Relaxed structures: Pm-3m BaZrO3(100) on Fm-3m PbS(100)

1 cell of BaZrO3(100) on 1 of PbS(100), with [001] along [011]; the film is strained by +0.2% and +0.2% in the plane and +0.1% along its normal. The learned potential PET-MAD placed the film on the substrate, for up to three pairs of terminations. DFT then relaxed up to 6 Å on each side of the interface, with the rest of the substrate held and the rest of the film rigid, and the same atoms of each slab alone.

The interface (5 Ba, 15 O, 8 Pb, 8 S and 5 Zr atoms), relaxed in r2SCAN+rVV10:
41
Lattice="4.2033 0 0 0 4.2033 0 0 0 56" pbc="T T F"
Pb 2.106 2.104 6.947
S 0.006 0.008 6.993
S 2.107 2.099 9.724
Pb 0.003 4.201 9.768
S 0 0 12.877
Pb 2.102 2.102 12.877
Pb 0 0 15.849
S 2.102 2.102 15.849
S 0 0 18.822
Pb 2.102 2.102 18.822
Pb 0 0 21.794
S 2.102 2.102 21.794
Pb 2.104 2.102 24.754
S 0.008 0.001 24.905
S 2.117 2.104 27.569
Pb 0.003 0.003 27.892
Zr 2.114 2.105 30.25
O 2.121 0.003 30.257
O 0.017 2.104 30.257
Ba 0.013 0.004 32.26
O 2.118 2.104 32.291
O 2.119 0.003 34.392
O 0.016 2.104 34.392
Zr 2.116 2.105 34.395
Ba 0.016 0.004 36.48
O 2.117 2.105 36.48
O 2.117 0.004 38.58
O 0.016 2.105 38.58
Zr 2.117 2.105 38.58
Ba 0.016 0.004 40.679
O 2.117 2.105 40.679
O 2.117 0.004 42.779
O 0.016 2.105 42.779
Zr 2.117 2.105 42.779
Ba 0.016 0.003 44.842
O 2.117 2.104 44.866
O 2.115 0.001 46.989
O 0.015 2.099 46.989
Zr 2.119 2.105 47.016
Ba 0.024 0.006 48.901
O 2.107 2.099 49.054

The strained slab of Pm-3m BaZrO3(100) alone (5 Ba, 15 O and 5 Zr atoms), relaxed in r2SCAN+rVV10:
25
Lattice="4.2033 0 0 0 4.2033 0 0 0 32" pbc="T T F"
O 2.123 0.002 6.615
O 0.021 2.102 6.614
Zr 2.119 2.105 6.641
Ba 0.018 0.004 8.544
O 2.121 2.104 8.621
O 2.12 0.004 10.731
O 0.018 2.103 10.729
Zr 2.119 2.106 10.739
Ba 0.018 0.005 12.812
O 2.12 2.107 12.812
O 2.12 0.005 14.912
O 0.018 2.107 14.912
Zr 2.12 2.107 14.912
Ba 0.018 0.005 17.011
O 2.12 2.107 17.011
O 2.12 0.005 19.111
O 0.018 2.107 19.111
Zr 2.12 2.107 19.111
Ba 0.018 0.004 21.173
O 2.119 2.105 21.197
O 2.118 0.003 23.321
O 0.017 2.1 23.321
Zr 2.121 2.106 23.347
Ba 0.026 0.008 25.233
O 2.109 2.101 25.386

The interface (5 Ba, 15 O, 8 Pb, 8 S and 5 Zr atoms), relaxed in r2SCAN+rVV10:
41
Lattice="4.2033 0 0 0 4.2033 0 0 0 56" pbc="T T F"
Pb 2.106 2.104 6.828
S 0.006 0.008 6.874
S 2.107 2.099 9.605
Pb 0.003 4.201 9.649
S 0 0 12.758
Pb 2.102 2.102 12.758
Pb 0 0 15.73
S 2.102 2.102 15.73
S 0 0 18.702
Pb 2.102 2.102 18.702
Pb 0 0 21.674
S 2.102 2.102 21.674
Pb 2.098 2.098 24.638
S 4.202 4.198 24.708
S 2.109 2.097 27.533
Pb 4.191 4.194 27.695
O 4.183 4.19 30.387
Ba 2.077 2.083 30.58
O 4.18 2.085 32.503
O 2.079 4.186 32.503
Zr 4.18 4.186 32.464
Ba 2.079 2.083 34.614
O 4.181 4.189 34.589
O 4.181 2.085 36.679
O 2.079 4.187 36.679
Zr 4.181 4.187 36.679
Ba 2.079 2.085 38.779
O 4.181 4.187 38.779
O 4.181 2.085 40.879
O 2.079 4.187 40.879
Zr 4.181 4.187 40.879
Ba 2.079 2.085 42.978
O 4.181 4.187 42.978
O 4.184 2.084 45.058
O 2.081 4.185 45.06
Zr 4.178 4.185 45.051
Ba 2.076 2.083 47.247
O 4.184 4.185 47.169
Zr 4.177 4.185 49.149
O 4.186 2.081 49.175
O 2.083 4.182 49.176

The strained slab of Pm-3m BaZrO3(100) alone (5 Ba, 15 O and 5 Zr atoms), relaxed in r2SCAN+rVV10:
25
Lattice="4.2033 0 0 0 4.2033 0 0 0 32" pbc="T T F"
O 4.183 4.186 6.618
Ba 2.078 2.08 6.769
O 4.183 2.083 8.685
O 2.08 4.186 8.686
Zr 4.181 4.183 8.655
Ba 2.078 2.08 10.83
O 4.181 4.185 10.8
O 4.18 2.082 12.888
O 2.078 4.184 12.888
Zr 4.18 4.184 12.888
Ba 2.078 2.082 14.988
O 4.18 4.184 14.988
O 4.18 2.082 17.088
O 2.078 4.184 17.088
Zr 4.18 4.184 17.088
Ba 2.078 2.082 19.188
O 4.18 4.184 19.188
O 4.184 2.082 21.268
O 2.08 4.182 21.27
Zr 4.177 4.182 21.26
O 4.183 4.182 23.379
Ba 2.075 2.08 23.456
O 4.185 2.079 25.384
O 2.082 4.179 25.385
Zr 4.176 4.183 25.359
